Relaxed structures: R-3m Tl2O(0001) on R-3m NaErS2(0001)

8 cells of Tl2O(0001) on 6 of NaErS2(0001), with [1-210] along [1-100]; the film is strained by −3.5% and −3.5% in the plane and +3.3% along its normal. The learned potential PET-MAD placed the film on the substrate, for up to three pairs of terminations. DFT then relaxed up to 6 Å on each side of the interface, with the rest of the substrate held and the rest of the film rigid, and the same atoms of each slab alone.

The interface (18 Er, 18 Na, 32 O, 36 S and 64 Tl atoms), relaxed in r2SCAN+rVV10:
168
Lattice="-5.871 -3.3896 0 5.871 -10.1688 0 0 0 60.48" pbc="T T F"
Na 1.93 -10.184 7.889
Na -0.027 -6.795 7.889
Na -1.984 -3.405 7.889
S 0.001 -11.296 9.308
S -1.956 -7.907 9.308
S 1.95 -7.913 9.254
S -3.913 -4.517 9.308
S -0.007 -4.523 9.254
S -1.964 -1.134 9.254
Er 1.934 -12.44 10.838
Er -0.023 -9.05 10.838
Er 3.928 -9.033 10.789
Er -1.98 -5.661 10.838
Er 1.971 -5.643 10.789
Er 0.014 -2.253 10.789
S 1.974 -10.157 12.34
S 0.017 -6.767 12.34
S 3.894 -6.79 12.345
S -1.94 -3.377 12.34
S 1.937 -3.4 12.345
S -0.02 -0.01 12.345
Na 0 -11.299 14.123
Na -1.957 -7.909 14.123
Na 1.957 -7.909 14.123
Na -3.914 -4.52 14.123
Na 0 -4.519 14.123
Na -1.957 -1.13 14.123
S 0 -9.039 15.899
S 3.914 -9.039 15.899
S -1.957 -5.649 15.899
S 1.957 -5.649 15.899
S -3.914 -2.26 15.899
S 0 -2.26 15.899
Er 1.957 -10.169 17.396
Er 0 -6.779 17.396
Er 3.914 -6.779 17.396
Er -1.957 -3.39 17.396
Er 1.957 -3.39 17.396
Er 0 0 17.396
S 0 -11.299 18.893
S -1.957 -7.909 18.893
S 1.957 -7.909 18.893
S -3.914 -4.52 18.893
S 0 -4.519 18.893
S -1.957 -1.13 18.893
Na 0 -9.039 20.669
Na 3.914 -9.039 20.669
Na -1.957 -5.649 20.669
Na 1.957 -5.649 20.669
Na -3.914 -2.26 20.669
Na 0 -2.26 20.669
S -1.946 -10.162 22.464
S 1.948 -10.174 22.47
S -3.903 -6.776 22.463
S -0.013 -6.788 22.473
S -5.857 -3.383 22.46
S -1.967 -3.398 22.469
Er -1.933 -1.12 23.95
Er -0.019 -11.309 23.978
Er -1.979 -7.923 23.989
Er 1.976 -7.896 23.96
Er -3.933 -4.536 23.98
Er 0.02 -4.511 23.96
S -0.003 -9.044 25.48
S 3.926 -9.036 25.456
S -1.965 -5.65 25.479
S 1.958 -5.648 25.46
S -3.916 -2.266 25.468
S 0.006 -2.257 25.459
Na 1.995 -10.175 26.836
Na 0 -6.772 26.874
Na -1.945 -3.364 26.866
Tl 4.284 -7.987 29.483
Tl 1.354 -2.907 29.473
Tl -1.591 -7.998 29.624
Tl -4.519 -2.912 29.576
Tl -1.592 -1.219 29.631
Tl 1.367 -6.299 29.702
Tl -1.567 -4.629 29.73
Tl 1.339 -9.672 29.77
O 5.249 -9.704 31.111
O 2.324 -11.378 31.214
O -0.582 -9.664 31.188
O 2.302 -7.993 31.219
O -0.619 -6.269 31.233
O -3.518 -4.608 31.163
O 2.344 -4.64 31.153
O -0.614 -2.905 31.179
Tl 0.352 -11.409 32.727
Tl 3.333 -9.685 32.743
Tl -2.591 -6.306 32.739
Tl 3.324 -6.304 32.74
Tl 0.381 -1.213 32.685
Tl 0.36 -7.982 32.803
Tl 0.39 -4.576 32.753
Tl -2.567 -2.91 32.752
Tl 2.321 -11.371 36.211
Tl -0.615 -9.676 36.211
Tl 5.256 -9.676 36.211
Tl 2.321 -7.981 36.211
Tl -0.615 -6.286 36.211
Tl -3.55 -4.592 36.211
Tl 2.321 -4.591 36.211
Tl -0.615 -2.897 36.211
O 0.366 -11.37 37.77
O 3.302 -9.675 37.77
O 0.367 -7.98 37.77
O -2.569 -6.285 37.77
O 3.302 -6.285 37.77
O 0.366 -4.59 37.77
O -2.569 -2.896 37.77
O 0.366 -1.201 37.77
Tl 1.342 -9.674 39.323
Tl -1.593 -7.979 39.323
Tl 4.278 -7.979 39.323
Tl 1.342 -6.284 39.323
Tl -1.593 -4.589 39.323
Tl -4.529 -2.894 39.323
Tl 1.342 -2.894 39.323
Tl -1.593 -1.2 39.323
Tl 2.318 -11.361 42.771
Tl -0.617 -9.666 42.771
Tl 5.253 -9.666 42.771
Tl 2.318 -7.971 42.771
Tl -0.618 -6.277 42.771
Tl -3.553 -4.582 42.771
Tl 2.318 -4.582 42.771
Tl -0.617 -2.887 42.771
O 0.364 -11.361 44.323
O 3.3 -9.666 44.323
O 0.364 -7.971 44.323
O -2.571 -6.277 44.323
O 3.3 -6.277 44.323
O 0.364 -4.582 44.323
O -2.571 -2.887 44.323
O 0.364 -1.192 44.323
Tl 1.34 -9.664 45.883
Tl -1.595 -7.97 45.883
Tl 4.276 -7.97 45.883
Tl 1.34 -6.275 45.883
Tl -1.595 -4.58 45.883
Tl -4.531 -2.885 45.883
Tl 1.34 -2.885 45.883
Tl -1.595 -1.19 45.883
Tl 0.366 -11.364 49.397
Tl 3.301 -9.669 49.397
Tl 0.366 -7.974 49.397
Tl -2.57 -6.279 49.397
Tl 3.301 -6.279 49.397
Tl 0.366 -4.584 49.397
Tl -2.57 -2.89 49.397
Tl 0.366 -1.195 49.397
O 1.341 -9.671 50.96
O -1.594 -7.976 50.96
O 4.277 -7.976 50.96
O 1.341 -6.281 50.96
O -1.594 -4.586 50.96
O -4.529 -2.891 50.96
O 1.341 -2.891 50.96
O -1.594 -1.197 50.96
Tl 2.322 -11.363 52.506
Tl -0.614 -9.668 52.506
Tl 5.257 -9.668 52.506
Tl 2.322 -7.974 52.506
Tl -0.614 -6.279 52.506
Tl -3.549 -4.584 52.506
Tl 2.322 -4.584 52.506
Tl -0.614 -2.889 52.506

The strained slab of R-3m Tl2O(0001) alone (32 O and 64 Tl atoms), relaxed in r2SCAN+rVV10:
96
Lattice="-5.871 -3.3896 0 5.871 -10.1688 0 0 0 36" pbc="T T F"
Tl 1.368 -9.698 6.559
Tl -1.567 -8.003 6.559
Tl 4.304 -8.003 6.559
Tl 1.369 -6.308 6.559
Tl -1.567 -4.614 6.559
Tl -4.502 -2.919 6.559
Tl 1.368 -2.919 6.559
Tl -1.567 -1.224 6.559
O 2.346 -11.394 8.116
O -0.59 -9.699 8.116
O 5.281 -9.699 8.116
O 2.346 -8.004 8.116
O -0.59 -6.31 8.116
O -3.525 -4.615 8.116
O 2.346 -4.615 8.116
O -0.59 -2.92 8.116
Tl 0.391 -11.395 9.671
Tl 3.326 -9.7 9.671
Tl 0.391 -8.006 9.671
Tl -2.545 -6.311 9.671
Tl 3.326 -6.311 9.671
Tl 0.391 -4.616 9.671
Tl -2.545 -2.921 9.671
Tl 0.391 -1.226 9.671
Tl 2.339 -11.401 13.156
Tl -0.597 -9.706 13.156
Tl 5.274 -9.706 13.156
Tl 2.339 -8.011 13.156
Tl -0.597 -6.317 13.156
Tl -3.532 -4.622 13.156
Tl 2.339 -4.622 13.156
Tl -0.597 -2.927 13.156
O 0.385 -11.4 14.715
O 3.32 -9.705 14.715
O 0.385 -8.01 14.715
O -2.551 -6.316 14.715
O 3.32 -6.316 14.715
O 0.385 -4.621 14.715
O -2.551 -2.926 14.715
O 0.385 -1.231 14.715
Tl 1.361 -9.704 16.268
Tl -1.575 -8.009 16.268
Tl 4.296 -8.009 16.268
Tl 1.361 -6.314 16.268
Tl -1.575 -4.62 16.268
Tl -4.511 -2.925 16.268
Tl 1.361 -2.925 16.268
Tl -1.575 -1.23 16.268
Tl 2.336 -11.391 19.716
Tl -0.599 -9.697 19.716
Tl 5.272 -9.697 19.716
Tl 2.336 -8.002 19.716
Tl -0.599 -6.307 19.716
Tl -3.535 -4.612 19.716
Tl 2.336 -4.612 19.716
Tl -0.599 -2.917 19.716
O 0.382 -11.391 21.268
O 3.318 -9.697 21.268
O 0.382 -8.002 21.268
O -2.553 -6.307 21.268
O 3.318 -6.307 21.268
O 0.382 -4.612 21.268
O -2.553 -2.917 21.268
O 0.382 -1.222 21.268
Tl 1.358 -9.695 22.828
Tl -1.577 -8 22.828
Tl 4.294 -8 22.828
Tl 1.358 -6.305 22.828
Tl -1.577 -4.61 22.828
Tl -4.513 -2.916 22.828
Tl 1.358 -2.916 22.828
Tl -1.577 -1.221 22.828
Tl 0.384 -11.394 26.342
Tl 3.319 -9.699 26.342
Tl 0.384 -8.004 26.342
Tl -2.552 -6.31 26.342
Tl 3.319 -6.31 26.342
Tl 0.384 -4.615 26.342
Tl -2.552 -2.92 26.342
Tl 0.384 -1.225 26.342
O 1.36 -9.701 27.905
O -1.576 -8.006 27.905
O 4.295 -8.006 27.905
O 1.36 -6.311 27.905
O -1.576 -4.617 27.905
O -4.511 -2.922 27.905
O 1.36 -2.922 27.905
O -1.576 -1.227 27.905
Tl 2.34 -11.393 29.451
Tl -0.596 -9.699 29.451
Tl 5.275 -9.699 29.451
Tl 2.34 -8.004 29.451
Tl -0.596 -6.309 29.451
Tl -3.531 -4.614 29.451
Tl 2.34 -4.614 29.451
Tl -0.596 -2.92 29.451

The interface (18 Er, 18 Na, 32 O, 36 S and 64 Tl atoms), relaxed in r2SCAN+rVV10:
168
Lattice="-5.871 -3.3896 0 5.871 -10.1688 0 0 0 60.48" pbc="T T F"
Na 1.93 -10.184 7.896
Na -0.027 -6.795 7.896
Na -1.984 -3.405 7.896
S 0.001 -11.296 9.316
S -1.956 -7.907 9.316
S 1.95 -7.913 9.262
S -3.913 -4.517 9.316
S -0.007 -4.523 9.262
S -1.964 -1.134 9.262
Er 1.934 -12.44 10.846
Er -0.023 -9.05 10.846
Er 3.928 -9.033 10.796
Er -1.98 -5.661 10.846
Er 1.971 -5.643 10.796
Er 0.014 -2.253 10.796
S 1.974 -10.157 12.348
S 0.017 -6.767 12.348
S -1.94 -3.377 12.348
S 3.894 -6.79 12.352
S 1.937 -3.4 12.352
S -0.02 -0.01 12.352
Na 0 -11.299 14.131
Na -1.957 -7.909 14.131
Na 1.957 -7.909 14.131
Na -3.914 -4.52 14.131
Na 0 -4.519 14.131
Na -1.957 -1.13 14.131
S 0 -9.039 15.907
S 3.914 -9.039 15.907
S -1.957 -5.649 15.907
S 1.957 -5.649 15.907
S -3.914 -2.26 15.907
S 0 -2.26 15.907
Er 1.957 -10.169 17.404
Er 0 -6.779 17.404
Er 3.914 -6.779 17.404
Er -1.957 -3.39 17.404
Er 1.957 -3.39 17.404
Er 0 0 17.404
S 0 -11.299 18.901
S -1.957 -7.909 18.901
S 1.957 -7.909 18.901
S -3.914 -4.52 18.901
S 0 -4.519 18.901
S -1.957 -1.13 18.901
Na 0 -9.039 20.677
Na 3.914 -9.039 20.677
Na -1.957 -5.649 20.677
Na 1.957 -5.649 20.677
Na -3.914 -2.26 20.677
Na 0 -2.26 20.677
S 0.01 -13.551 22.469
S -1.946 -10.165 22.468
S 1.944 -10.177 22.478
S -3.901 -6.772 22.464
S -0.009 -6.787 22.473
S -1.967 -3.393 22.474
Er -0.023 -11.311 23.994
Er 3.933 -11.285 23.965
Er -1.976 -7.924 23.984
Er 1.976 -7.9 23.965
Er -3.933 -4.528 23.983
Er 0.024 -4.508 23.954
S -0.009 -9.038 25.483
S 3.914 -9.037 25.466
S -1.96 -5.654 25.472
S 1.963 -5.644 25.462
S -3.917 -2.265 25.485
S 0.012 -2.257 25.461
Na -1.918 -3.395 26.844
Na 1.955 -10.163 26.875
Na 0.012 -6.75 26.866
Tl 3.242 -6.248 29.467
Tl 0.302 -1.16 29.474
Tl 0.297 -11.338 29.615
Tl -2.629 -6.254 29.564
Tl 0.295 -4.563 29.625
Tl 3.255 -9.639 29.703
Tl 0.322 -7.973 29.73
Tl -2.643 -2.845 29.761
O 4.235 -7.983 31.146
O 1.266 -2.879 31.099
O 1.271 -9.611 31.237
O -1.629 -7.952 31.156
O 1.276 -6.247 31.173
O -1.656 -4.553 31.213
O -4.562 -2.838 31.18
O -1.68 -1.167 31.212
Tl -0.704 -9.646 32.734
Tl 5.214 -9.645 32.731
Tl -0.68 -6.249 32.747
Tl -3.632 -4.581 32.716
Tl 2.269 -4.551 32.675
Tl -0.649 -2.856 32.735
Tl 2.248 -11.323 32.796
Tl 2.278 -7.914 32.751
Tl 0.318 -11.35 36.247
Tl 3.253 -9.655 36.247
Tl 0.318 -7.961 36.247
Tl -2.618 -6.266 36.247
Tl 3.253 -6.266 36.247
Tl 0.318 -4.571 36.247
Tl -2.618 -2.876 36.247
Tl 0.318 -1.181 36.247
O 1.299 -9.655 37.8
O -1.636 -7.961 37.8
O 4.235 -7.96 37.8
O 1.299 -6.266 37.8
O -1.636 -4.571 37.8
O -4.572 -2.876 37.8
O 1.299 -2.876 37.8
O -1.636 -1.181 37.8
Tl 2.275 -11.348 39.359
Tl -0.66 -9.653 39.359
Tl 5.211 -9.653 39.359
Tl 2.275 -7.959 39.359
Tl -0.66 -6.264 39.359
Tl -3.596 -4.569 39.359
Tl 2.275 -4.569 39.359
Tl -0.66 -2.874 39.359
Tl 1.299 -9.665 42.837
Tl -1.637 -7.97 42.837
Tl 4.234 -7.97 42.837
Tl 1.299 -6.276 42.837
Tl -1.637 -4.581 42.837
Tl -4.572 -2.886 42.837
Tl 1.299 -2.886 42.837
Tl -1.637 -1.191 42.837
O 2.28 -11.359 44.396
O -0.655 -9.664 44.396
O 5.216 -9.664 44.396
O 2.28 -7.969 44.396
O -0.655 -6.274 44.396
O -3.591 -4.58 44.396
O 2.28 -4.58 44.396
O -0.655 -2.885 44.396
Tl 0.32 -11.357 45.949
Tl 3.256 -9.663 45.949
Tl 0.32 -7.968 45.949
Tl -2.615 -6.273 45.949
Tl 3.256 -6.273 45.949
Tl 0.32 -4.578 45.949
Tl -2.615 -2.884 45.949
Tl 0.32 -1.189 45.949
Tl 1.302 -9.648 49.449
Tl -1.633 -7.953 49.449
Tl 4.238 -7.953 49.449
Tl 1.302 -6.258 49.449
Tl -1.633 -4.564 49.449
Tl -4.569 -2.869 49.449
Tl 1.302 -2.869 49.449
Tl -1.633 -1.174 49.449
O 2.28 -11.345 51.013
O -0.656 -9.65 51.013
O 5.215 -9.65 51.013
O 2.28 -7.955 51.013
O -0.656 -6.26 51.013
O -3.591 -4.565 51.013
O 2.28 -4.565 51.013
O -0.656 -2.87 51.013
Tl 0.324 -11.342 52.559
Tl 3.26 -9.648 52.559
Tl 0.324 -7.953 52.559
Tl -2.611 -6.258 52.559
Tl 3.26 -6.258 52.559
Tl 0.324 -4.563 52.559
Tl -2.611 -2.868 52.559
Tl 0.324 -1.173 52.559

The strained slab of R-3m Tl2O(0001) alone (32 O and 64 Tl atoms), relaxed in r2SCAN+rVV10:
96
Lattice="-5.871 -3.3896 0 5.871 -10.1688 0 0 0 36" pbc="T T F"
Tl 0.314 -11.335 6.529
Tl 3.25 -9.641 6.529
Tl 0.314 -7.946 6.529
Tl -2.621 -6.251 6.529
Tl 3.25 -6.251 6.529
Tl 0.314 -4.556 6.529
Tl -2.621 -2.861 6.529
Tl 0.314 -1.167 6.529
O 1.293 -9.643 8.087
O -1.643 -7.949 8.087
O 4.228 -7.949 8.087
O 1.293 -6.254 8.087
O -1.643 -4.559 8.087
O -4.578 -2.864 8.087
O 1.293 -2.864 8.087
O -1.643 -1.169 8.087
Tl 2.271 -11.334 9.639
Tl -0.665 -9.639 9.639
Tl 5.206 -9.639 9.639
Tl 2.271 -7.944 9.639
Tl -0.665 -6.25 9.639
Tl -3.6 -4.555 9.639
Tl 2.271 -4.555 9.639
Tl -0.665 -2.86 9.639
Tl 0.312 -11.328 13.151
Tl 3.248 -9.634 13.151
Tl 0.313 -7.939 13.151
Tl -2.623 -6.244 13.151
Tl 3.248 -6.244 13.151
Tl 0.312 -4.549 13.151
Tl -2.623 -2.854 13.151
Tl 0.312 -1.16 13.151
O 1.294 -9.633 14.703
O -1.641 -7.939 14.703
O 4.23 -7.939 14.703
O 1.294 -6.244 14.703
O -1.641 -4.549 14.703
O -4.577 -2.854 14.703
O 1.294 -2.854 14.703
O -1.641 -1.159 14.703
Tl 2.27 -11.326 16.263
Tl -0.665 -9.632 16.263
Tl 5.206 -9.632 16.263
Tl 2.27 -7.937 16.263
Tl -0.665 -6.242 16.263
Tl -3.601 -4.547 16.263
Tl 2.27 -4.547 16.263
Tl -0.665 -2.852 16.263
Tl 1.294 -9.643 19.74
Tl -1.642 -7.948 19.74
Tl 4.229 -7.948 19.74
Tl 1.293 -6.254 19.74
Tl -1.642 -4.559 19.74
Tl -4.577 -2.864 19.74
Tl 1.294 -2.864 19.74
Tl -1.642 -1.169 19.74
O 2.275 -11.337 21.299
O -0.66 -9.642 21.299
O 5.21 -9.642 21.299
O 2.275 -7.947 21.299
O -0.66 -6.253 21.299
O -3.596 -4.558 21.299
O 2.275 -4.558 21.299
O -0.66 -2.863 21.299
Tl 0.315 -11.336 22.852
Tl 3.251 -9.641 22.852
Tl 0.315 -7.946 22.852
Tl -2.62 -6.251 22.852
Tl 3.251 -6.251 22.852
Tl 0.315 -4.556 22.852
Tl -2.62 -2.862 22.852
Tl 0.315 -1.167 22.852
Tl 1.297 -9.626 26.352
Tl -1.638 -7.931 26.352
Tl 4.233 -7.931 26.352
Tl 1.297 -6.237 26.352
Tl -1.638 -4.542 26.352
Tl -4.574 -2.847 26.352
Tl 1.297 -2.847 26.352
Tl -1.638 -1.152 26.352
O 2.274 -11.323 27.916
O -0.661 -9.628 27.916
O 5.21 -9.628 27.916
O 2.274 -7.933 27.916
O -0.661 -6.238 27.916
O -3.597 -4.543 27.916
O 2.274 -4.543 27.916
O -0.661 -2.849 27.916
Tl 0.319 -11.32 29.462
Tl 3.255 -9.626 29.462
Tl 0.319 -7.931 29.462
Tl -2.616 -6.236 29.462
Tl 3.255 -6.236 29.462
Tl 0.319 -4.541 29.462
Tl -2.616 -2.846 29.462
Tl 0.319 -1.152 29.462
